Relaxed surfaces of FeCo2 (I4/mmm)

Miller indices refer to the conventional cell with roughly a = 2.8 Å, c = 8.5 Å. A slab's termination, or an adsorbate's site, needn't be the most stable one. Unless it was free, the lattice is the bulk crystal's, which may come from another functional.

A (103) slab (10 Co and 5 Fe atoms, net moment 31.7 μB), relaxed in RPBE:
15
Lattice="2.8558 0 0 -1.4279 6.07 0 0 0 22.269" pbc="T T F"
Fe 1.428 2.019 7.026
Co 0 4.041 7.183
Co 1.428 6.06 7.173
Co 0 2.043 9.036
Fe 1.428 0.039 9.117
Co 1.428 4.081 9.131
Co 0 0.014 11.147
Co 1.428 2.073 11.122
Fe 0 4.078 11.134
Co 1.428 4.075 13.138
Co 1.428 0.044 13.233
Fe 0 2.048 13.152
Co 1.428 2.097 15.096
Co 0 4.116 15.086
Fe 0 0.067 15.243

A (103) slab with CO2H added as an adsorbate (1 C, 30 Co, 15 Fe, 1 H and 2 O atoms, net moment 95.2 μB), relaxed in RPBE with the first 27 atoms held:
49
Lattice="-4.2837 6.07 0 -4.2837 -6.07 0 0 0 22.269" pbc="T T F"
Fe -7.14 2.019 5.776
Fe -4.284 2.019 5.776
Fe -1.428 2.019 5.776
Co -4.284 -2.029 5.933
Co -5.712 -0.01 5.923
Co -2.856 -0.01 5.923
Co -5.712 4.041 5.933
Co -2.856 4.041 5.933
Co -4.284 6.06 5.923
Co -4.284 -4.027 7.786
Co -5.712 2.043 7.786
Co -2.856 2.043 7.786
Co -5.712 -1.989 7.881
Co -2.856 -1.989 7.881
Fe -7.14 0.039 7.867
Fe -4.284 0.039 7.867
Fe -1.428 0.039 7.867
Co -4.284 4.081 7.881
Co -4.284 -6.056 9.897
Co -5.712 -3.997 9.872
Co -2.856 -3.997 9.872
Fe -7.14 -1.992 9.884
Fe -4.284 -1.992 9.884
Fe -1.428 -1.992 9.884
Co -5.712 0.014 9.897
Co -2.856 0.014 9.897
Co -4.284 2.073 9.872
Fe -4.285 -4.034 11.901
Co -5.714 -1.989 11.873
Co -2.856 -1.993 11.889
Fe -5.713 2.045 11.896
Fe -2.855 2.058 11.889
Co -4.272 4.08 11.889
Co -7.162 0.029 12.012
Co -4.286 0.048 11.968
Co -1.411 0.043 11.992
Co -5.726 -3.963 13.822
Co -2.851 -3.958 13.825
Co -4.284 -1.96 13.824
Co -1.448 -1.953 13.806
Co -4.276 2.099 13.837
Co -7.127 -1.951 13.936
Fe -5.687 0.073 13.966
Fe -2.873 0.077 13.962
Fe -4.327 -5.956 14.152
C -7.475 -1.482 15.758
O -4.011 5.519 16.047
H -6.324 -2.781 16.491
O -6.933 -2.096 16.835

A (103) slab with CO2H added as an adsorbate (1 C, 30 Co, 15 Fe, 1 H and 2 O atoms, net moment 95.8 μB), relaxed in RPBE with the first 27 atoms held:
49
Lattice="-4.2837 6.07 0 -4.2837 -6.07 0 0 0 22.269" pbc="T T F"
Fe -7.14 2.019 5.776
Fe -4.284 2.019 5.776
Fe -1.428 2.019 5.776
Co -4.284 -2.029 5.933
Co -5.712 -0.01 5.923
Co -2.856 -0.01 5.923
Co -5.712 4.041 5.933
Co -2.856 4.041 5.933
Co -4.284 6.06 5.923
Co -4.284 -4.027 7.786
Co -5.712 2.043 7.786
Co -2.856 2.043 7.786
Co -5.712 -1.989 7.881
Co -2.856 -1.989 7.881
Fe -7.14 0.039 7.867
Fe -4.284 0.039 7.867
Fe -1.428 0.039 7.867
Co -4.284 4.081 7.881
Co -4.284 -6.056 9.897
Co -5.712 -3.997 9.872
Co -2.856 -3.997 9.872
Fe -7.14 -1.992 9.884
Fe -4.284 -1.992 9.884
Fe -1.428 -1.992 9.884
Co -5.712 0.014 9.897
Co -2.856 0.014 9.897
Co -4.284 2.073 9.872
Fe -4.28 -4.018 11.891
Co -5.686 -1.987 11.913
Co -2.879 -1.99 11.907
Fe -5.712 2.042 11.896
Fe -2.858 2.049 11.885
Co -4.282 4.077 11.878
Co -7.117 0.039 11.99
Co -4.313 0.034 12.01
Co -1.425 0.041 11.953
Co -5.727 -3.976 13.814
Co -2.854 -3.975 13.81
Co -1.404 -1.957 13.817
Co -7.165 -1.948 13.806
Co -4.271 2.111 13.82
Fe -2.825 0.083 13.932
Fe -4.3 -5.991 13.951
Co -4.269 -1.957 13.972
Fe -5.74 0.102 14.168
O -4.241 -1.919 16.013
O -5.66 -0.149 16.155
C -4.94 -1.078 16.654
H -4.927 -1.153 17.758

A (103) slab with CO2H added as an adsorbate (1 C, 30 Co, 15 Fe, 1 H and 2 O atoms, net moment 95.5 μB), relaxed in RPBE with the first 27 atoms held:
49
Lattice="-4.2837 6.07 0 -4.2837 -6.07 0 0 0 22.269" pbc="T T F"
Fe -7.14 2.019 5.776
Fe -4.284 2.019 5.776
Fe -1.428 2.019 5.776
Co -4.284 -2.029 5.933
Co -5.712 -0.01 5.923
Co -2.856 -0.01 5.923
Co -5.712 4.041 5.933
Co -2.856 4.041 5.933
Co -4.284 6.06 5.923
Co -4.284 -4.027 7.786
Co -5.712 2.043 7.786
Co -2.856 2.043 7.786
Co -5.712 -1.989 7.881
Co -2.856 -1.989 7.881
Fe -7.14 0.039 7.867
Fe -4.284 0.039 7.867
Fe -1.428 0.039 7.867
Co -4.284 4.081 7.881
Co -4.284 -6.056 9.897
Co -5.712 -3.997 9.872
Co -2.856 -3.997 9.872
Fe -7.14 -1.992 9.884
Fe -4.284 -1.992 9.884
Fe -1.428 -1.992 9.884
Co -5.712 0.014 9.897
Co -2.856 0.014 9.897
Co -4.284 2.073 9.872
Fe -4.281 -4.032 11.895
Co -5.712 -1.987 11.873
Co -2.856 -1.991 11.885
Fe -5.715 2.038 11.895
Fe -2.856 2.045 11.884
Co -4.283 4.083 11.873
Co -7.14 0.04 12.044
Co -4.313 0.043 11.989
Co -1.399 0.043 11.989
Co -5.726 -3.936 13.817
Co -2.856 -3.904 13.81
Co -7.14 -1.926 13.787
Co -4.293 -1.918 13.809
Co -1.419 -1.918 13.809
Co -4.27 2.134 13.817
Fe -2.856 0.095 13.942
Fe -4.301 -5.958 14.182
Fe -5.694 0.112 14.182
O -8.28 0.131 16.172
O -6 0.131 16.172
C -7.14 0.134 16.736
H -7.14 0.14 17.842

A (103) slab (30 Co and 15 Fe atoms, net moment 96 μB), relaxed in RPBE with the first 27 atoms held:
45
Lattice="-4.2837 6.07 0 -4.2837 -6.07 0 0 0 22.269" pbc="T T F"
Fe -7.14 2.019 5.776
Fe -4.284 2.019 5.776
Fe -1.428 2.019 5.776
Co -4.284 -2.029 5.933
Co -5.712 -0.01 5.923
Co -2.856 -0.01 5.923
Co -5.712 4.041 5.933
Co -2.856 4.041 5.933
Co -4.284 6.06 5.923
Co -4.284 -4.027 7.786
Co -5.712 2.043 7.786
Co -2.856 2.043 7.786
Co -5.712 -1.989 7.881
Co -2.856 -1.989 7.881
Fe -7.14 0.039 7.867
Fe -4.284 0.039 7.867
Fe -1.428 0.039 7.867
Co -4.284 4.081 7.881
Co -4.284 -6.056 9.897
Co -5.712 -3.997 9.872
Co -2.856 -3.997 9.872
Fe -7.14 -1.992 9.884
Fe -4.284 -1.992 9.884
Fe -1.428 -1.992 9.884
Co -5.712 0.014 9.897
Co -2.856 0.014 9.897
Co -4.284 2.073 9.872
Fe -4.284 -4.017 11.903
Co -5.711 -1.985 11.892
Co -2.856 -1.987 11.89
Fe -5.712 2.053 11.903
Fe -2.856 2.055 11.902
Co -4.285 4.085 11.892
Co -7.14 0.049 11.985
Co -4.284 0.049 11.982
Co -1.427 0.049 11.982
Co -5.713 -3.966 13.847
Co -2.856 -3.968 13.846
Co -7.14 -1.95 13.838
Co -4.282 -1.95 13.838
Co -1.429 -1.95 13.838
Co -4.283 2.104 13.847
Fe -4.284 -6 14.002
Fe -5.711 0.07 14.002
Fe -2.856 0.073 13.995
